Relaxed structures: Pnma CaTiO3(010) on I41/a SrMoO4(001)

1 cell of CaTiO3(010) on 1 of SrMoO4(001), with [100] along [100]; the film is strained by +0.5% and −1.0% in the plane and +0.3% along its normal. The learned potential PET-MAD placed the film on the substrate, for up to three pairs of terminations. DFT then relaxed up to 6 Å on each side of the interface, with the rest of the substrate held and the rest of the film rigid, and the same atoms of each slab alone.

The interface (10 Ca, 7 Mo, 58 O, 7 Sr and 10 Ti atoms), relaxed in r2SCAN+rVV10:
92
Lattice="5.3917 0 0 0 5.3917 0 0 0 51.84" pbc="T T F"
O 4.553 1.185 6.514
O 0.833 4.214 6.512
Mo 5.388 0.002 7.501
Sr 2.691 2.696 7.482
O 1.288 0.849 8.422
O 4.1 4.542 8.421
O 4.12 1.903 9.44
O 1.27 3.488 9.441
Sr 2.694 0 10.407
Mo 5.391 2.695 10.399
O 0.76 1.437 11.387
O 4.63 3.954 11.386
O 3.457 1.424 12.408
O 1.934 3.968 12.408
Sr 0 0 13.388
Mo 2.696 2.696 13.388
O 1.424 1.934 14.368
O 3.968 3.457 14.368
O 3.968 0.761 15.382
O 1.424 4.63 15.382
Mo 2.696 0 16.361
Sr 0 2.696 16.361
O 1.934 1.272 17.342
O 3.457 4.12 17.342
O 4.63 1.272 18.355
O 0.761 4.12 18.355
Mo 0 0 19.335
Sr 2.696 2.696 19.335
O 1.272 0.761 20.315
O 4.12 4.63 20.315
O 4.138 1.928 21.334
O 1.259 3.462 21.334
Mo 0.004 2.693 22.324
Sr 2.7 5.388 22.296
O 0.802 1.442 23.299
O 4.607 3.948 23.302
O 3.521 1.402 24.253
O 1.901 3.986 24.275
Mo 2.718 2.691 25.179
Sr 0.017 0 25.331
O 1.505 1.903 26.187
O 3.955 3.445 26.182
O 5.147 0.136 27.77
O 2.436 5.163 27.939
Ti 1.451 1.252 28.273
Ti 4.121 4.05 28.269
O 2.778 2.51 28.589
O 0.071 2.812 28.553
Ca 4.227 1.393 30.031
Ca 1.527 3.945 30.025
O 1.204 0.862 30.1
O 3.962 4.47 30.094
O 2.896 2.456 31.68
O 0.202 2.87 31.694
Ti 1.301 1.333 32.008
Ti 3.997 4.022 32.015
O 5.181 0.172 32.334
O 2.486 5.151 32.316
Ca 3.822 1.284 33.898
O 1.431 1.727 33.899
O 4.12 3.603 33.898
Ca 1.124 4.05 33.898
O 5.159 0.188 35.503
O 2.461 5.149 35.507
Ti 1.329 1.323 35.808
Ti 4.024 4.019 35.809
O 2.889 2.457 36.114
O 0.195 2.887 36.109
O 1.228 0.918 37.719
Ca 4.226 1.363 37.719
Ca 1.533 3.985 37.719
O 3.927 4.434 37.719
O 2.889 2.458 39.324
O 0.194 2.885 39.327
Ti 1.329 1.322 39.629
Ti 4.024 4.019 39.629
O 5.16 0.188 39.936
O 2.462 5.15 39.931
Ca 3.83 1.306 41.494
O 1.421 1.716 41.518
O 4.115 3.625 41.518
Ca 1.133 4.034 41.495
O 5.104 0.223 43.175
O 2.409 5.118 43.176
Ti 1.372 1.326 43.479
Ti 4.067 4.014 43.48
O 2.914 2.423 43.706
O 0.22 2.919 43.705
Ca 4.258 1.22 45.126
Ca 1.561 4.12 45.129
O 1.201 0.989 45.337
O 3.893 4.356 45.336

The strained slab of Pnma CaTiO3(010) alone (10 Ca, 30 O and 10 Ti atoms), relaxed in r2SCAN+rVV10:
50
Lattice="5.3917 0 0 0 5.3917 0 0 0 30.72" pbc="T T F"
O 5.197 0.126 6.656
O 2.501 5.188 6.657
Ti 1.421 1.213 7.011
Ti 4.117 4.103 7.011
O 2.752 2.534 7.181
O 0.056 2.78 7.18
Ca 4.195 1.394 8.675
Ca 1.498 3.921 8.674
O 1.27 0.874 8.818
O 3.968 4.44 8.818
O 2.923 2.448 10.4
O 0.227 2.866 10.402
Ti 1.283 1.322 10.738
Ti 3.978 3.994 10.739
O 2.511 5.149 11.049
O 5.208 0.165 11.051
Ca 3.835 1.276 12.617
O 1.443 1.718 12.618
O 4.133 3.595 12.617
Ca 1.137 4.042 12.617
O 5.171 0.18 14.222
O 2.474 5.141 14.225
Ti 1.341 1.314 14.527
Ti 4.037 4.011 14.527
O 2.902 2.449 14.833
O 0.208 2.878 14.828
O 1.24 0.91 16.437
Ca 4.239 1.355 16.438
Ca 1.546 3.977 16.437
O 3.94 4.426 16.438
O 2.902 2.45 18.043
O 0.207 2.877 18.045
Ti 1.341 1.313 18.348
Ti 4.037 4.01 18.348
O 2.475 5.142 18.65
O 5.172 0.179 18.655
Ca 3.842 1.298 20.213
O 1.433 1.708 20.237
O 4.127 3.617 20.237
Ca 1.146 4.026 20.214
O 5.117 0.215 21.894
O 2.422 5.11 21.895
Ti 1.385 1.318 22.198
Ti 4.08 4.005 22.198
O 2.927 2.415 22.425
O 0.232 2.911 22.423
Ca 4.271 1.211 23.845
Ca 1.573 4.112 23.848
O 1.214 0.981 24.056
O 3.906 4.347 24.055

The interface (10 Ca, 7 Mo, 58 O, 7 Sr and 10 Ti atoms), relaxed in r2SCAN+rVV10:
92
Lattice="5.3917 0 0 0 5.3917 0 0 0 53.76" pbc="T T F"
O 4.553 1.185 7.454
O 0.833 4.214 7.451
Mo 5.388 0.002 8.44
Sr 2.691 2.696 8.421
O 1.288 0.849 9.362
O 4.1 4.542 9.36
O 4.12 1.903 10.379
O 1.27 3.488 10.38
Sr 2.694 0 11.347
Mo 5.391 2.695 11.338
O 0.76 1.437 12.326
O 4.63 3.954 12.326
O 3.457 1.424 13.348
O 1.934 3.968 13.348
Sr 0 0 14.328
Mo 2.696 2.696 14.328
O 1.424 1.934 15.308
O 3.968 3.457 15.308
O 3.968 0.761 16.321
O 1.424 4.63 16.321
Mo 2.696 0 17.301
Sr 0 2.696 17.301
O 1.934 1.272 18.281
O 3.457 4.12 18.281
O 4.63 1.272 19.294
O 0.761 4.12 19.294
Mo 0 0 20.274
Sr 2.696 2.696 20.274
O 1.272 0.761 21.254
O 4.12 4.63 21.254
O 4.144 1.942 22.257
O 1.278 3.448 22.302
Sr 2.672 0.003 23.241
Mo 5.376 2.718 23.272
O 4.666 4.056 24.205
O 0.8 1.506 24.282
O 3.548 1.554 24.986
O 2.006 4.089 25.493
Mo 2.868 2.684 26.166
Sr 5.379 0.116 26.3
O 4.348 3.195 26.991
O 1.843 1.602 27.126
O 4.896 0.284 28.813
O 2.146 3.773 28.909
Ca 2.531 0.594 29.122
Ca 5.245 3.345 29.11
O 1.151 1.783 30.515
O 3.842 2.203 30.495
Ti 2.343 3.357 30.732
Ti 5.04 0.629 30.756
O 0.698 4.476 31.084
O 3.415 4.922 31.076
Ca 2.096 0.639 32.73
O 5.078 1.06 32.687
O 2.384 2.956 32.7
Ca 4.784 3.375 32.735
O 0.729 4.487 34.29
O 3.427 4.918 34.287
Ti 4.988 0.66 34.592
Ti 2.292 3.357 34.592
O 1.157 1.795 34.898
O 3.855 2.224 34.893
O 4.888 0.256 36.502
Ca 2.494 0.701 36.503
Ca 5.193 3.323 36.502
O 2.195 3.772 36.503
O 1.157 1.795 38.108
O 3.854 2.222 38.11
Ti 4.988 0.659 38.413
Ti 2.292 3.356 38.413
O 0.73 4.488 38.715
O 3.428 4.917 38.72
Ca 2.09 0.622 40.322
O 5.09 1.064 40.323
O 2.389 2.941 40.323
Ca 4.784 3.388 40.323
O 0.76 4.492 41.896
O 3.457 4.906 41.893
Ti 4.933 0.667 42.194
Ti 2.236 3.337 42.195
O 1.175 1.794 42.533
O 3.871 2.214 42.53
O 4.909 0.222 44.112
O 2.215 3.784 44.112
Ca 2.455 0.74 44.247
Ca 5.15 3.269 44.248
O 1.011 1.872 45.755
O 3.706 2.133 45.756
Ti 5.073 0.558 45.918
Ti 2.378 3.451 45.92
O 0.749 4.527 46.273
O 3.446 4.871 46.276

The strained slab of Pnma CaTiO3(010) alone (10 Ca, 30 O and 10 Ti atoms), relaxed in r2SCAN+rVV10:
50
Lattice="5.3917 0 0 0 5.3917 0 0 0 30.72" pbc="T T F"
O 4.847 0.326 6.658
O 2.151 3.71 6.658
Ca 2.52 0.57 6.868
Ca 5.217 3.465 6.868
O 1.178 1.765 8.287
O 3.873 2.271 8.288
Ti 5.023 0.673 8.518
Ti 2.327 3.362 8.519
O 0.661 4.463 8.827
O 3.357 4.965 8.827
Ca 2.078 0.648 10.508
O 5.066 1.067 10.473
O 2.368 2.969 10.473
Ca 4.774 3.386 10.509
O 0.716 4.496 12.07
O 3.413 4.927 12.066
Ti 4.975 0.67 12.371
Ti 2.279 3.366 12.371
O 1.144 1.805 12.678
O 3.842 2.234 12.672
O 4.874 0.265 14.282
Ca 2.481 0.71 14.282
Ca 5.179 3.333 14.282
O 2.182 3.781 14.282
O 1.144 1.805 15.887
O 3.841 2.232 15.89
Ti 4.975 0.669 16.192
Ti 2.279 3.366 16.192
O 0.717 4.497 16.494
O 3.414 4.927 16.499
Ca 2.077 0.632 18.102
O 5.077 1.074 18.102
O 2.375 2.95 18.102
Ca 4.77 3.397 18.102
O 0.747 4.502 19.675
O 3.444 4.916 19.672
Ti 4.919 0.676 19.974
Ti 2.223 3.347 19.974
O 1.162 1.803 20.312
O 3.858 2.224 20.309
O 4.896 0.232 21.891
O 2.202 3.794 21.892
Ca 2.442 0.749 22.026
Ca 5.137 3.278 22.027
O 0.997 1.881 23.535
O 3.692 2.143 23.535
Ti 5.06 0.568 23.698
Ti 2.365 3.461 23.699
O 0.735 4.536 24.052
O 3.432 4.88 24.055
